Relaxed structures: W(110) on W2C(101) (ζ-Fe2N structure)

The metal film is strained to fit the substrate, and the learned potential PET-MAD placed it. DFT then relaxed the substrate's upper half and the film's two nearest planes, with the rest of the film rigid.

The substrate's slab alone (24 C and 48 W atoms), relaxed in r2SCAN+rVV10:
72
Lattice="0 6.0644 0 -14.0252 0 0 0 0 28.9232" pbc="T T F"
C -11.891 3.778 5.5
C -4.879 3.778 5.5
C -8.389 2.243 5.686
C -1.377 2.243 5.686
W -13.385 2.267 5.741
W -6.372 2.267 5.741
C -8.369 5.298 5.712
C -1.356 5.298 5.712
W -13.352 5.299 5.763
W -6.339 5.299 5.763
W -10.374 2.391 6.168
W -3.362 2.391 6.168
W -10.357 5.159 6.175
W -3.344 5.159 6.175
W -8.21 0.743 7.227
W -1.197 0.743 7.227
W -8.213 3.766 7.194
W -1.201 3.766 7.194
C -10.305 0.749 7.456
C -3.292 0.749 7.456
W -12.389 0.762 7.699
W -5.376 0.762 7.699
W -12.371 3.75 7.8
W -5.358 3.75 7.8
W -10.127 2.262 8.934
W -3.115 2.262 8.934
W -10.125 5.309 8.939
W -3.112 5.309 8.939
C -8.67 3.768 9.223
C -1.658 3.768 9.223
C -12.187 5.33 9.216
C -5.175 5.33 9.216
W -7.198 2.287 9.523
W -0.185 2.287 9.523
W -7.24 5.319 9.477
W -0.227 5.319 9.477
W -11.998 0.725 10.721
W -4.985 0.725 10.721
W -12.057 3.762 10.669
W -5.045 3.762 10.669
C -7.085 0.752 10.94
C -0.072 0.752 10.94
C -10.606 2.277 11.042
C -3.594 2.277 11.042
W -9.167 0.751 11.243
W -2.155 0.751 11.243
W -9.177 3.802 11.261
W -2.165 3.802 11.261
W -14.02 2.272 12.439
W -7.007 2.272 12.439
W -13.95 5.372 12.475
W -6.937 5.372 12.475
C -12.547 3.796 12.693
C -5.534 3.796 12.693
C -9.011 5.338 12.739
C -1.998 5.338 12.739
W -11.081 5.345 12.958
W -4.069 5.345 12.958
W -11.049 2.352 13.104
W -4.036 2.352 13.104
W -8.779 3.611 13.938
W -1.766 3.611 13.938
W -8.951 0.864 14.107
W -1.939 0.864 14.107
W -12.965 0.707 14.482
C -10.934 0.705 14.535
W -5.953 0.707 14.482
C -3.921 0.705 14.535
W -13.195 3.788 14.582
W -6.182 3.788 14.582
C -7.448 2.168 14.834
C -0.436 2.168 14.834

The strained film alone (48 W atoms), relaxed in r2SCAN+rVV10:
48
Lattice="0 6.0644 0 -14.0252 0 0 0 0 28.9232" pbc="T T F"
W -12.803 0.383 17.088
W -8.127 0.383 17.089
W -3.452 0.383 17.089
W -10.465 1.899 17.088
W -5.79 1.899 17.088
W -1.115 1.899 17.088
W -12.803 3.416 17.088
W -8.127 3.416 17.088
W -3.452 3.416 17.089
W -10.465 4.932 17.088
W -5.79 4.932 17.088
W -1.115 4.932 17.088
W -10.465 0.383 19.235
W -5.79 0.383 19.235
W -1.115 0.383 19.235
W -12.802 1.899 19.235
W -8.127 1.899 19.235
W -3.452 1.899 19.235
W -10.465 3.415 19.235
W -5.79 3.415 19.235
W -1.115 3.415 19.235
W -12.802 4.931 19.235
W -8.127 4.931 19.235
W -3.452 4.931 19.235
W -12.802 0.384 21.482
W -8.126 0.384 21.482
W -3.451 0.384 21.482
W -10.464 1.9 21.482
W -5.789 1.9 21.482
W -1.114 1.9 21.482
W -12.802 3.416 21.482
W -8.126 3.416 21.482
W -3.451 3.416 21.482
W -10.464 4.932 21.482
W -5.789 4.932 21.482
W -1.114 4.932 21.482
W -10.464 0.384 23.717
W -5.789 0.384 23.717
W -1.114 0.384 23.717
W -12.802 1.9 23.717
W -8.126 1.9 23.717
W -3.451 1.9 23.717
W -10.464 3.416 23.717
W -5.789 3.416 23.717
W -1.114 3.416 23.717
W -12.802 4.932 23.717
W -8.126 4.932 23.717
W -3.451 4.932 23.717
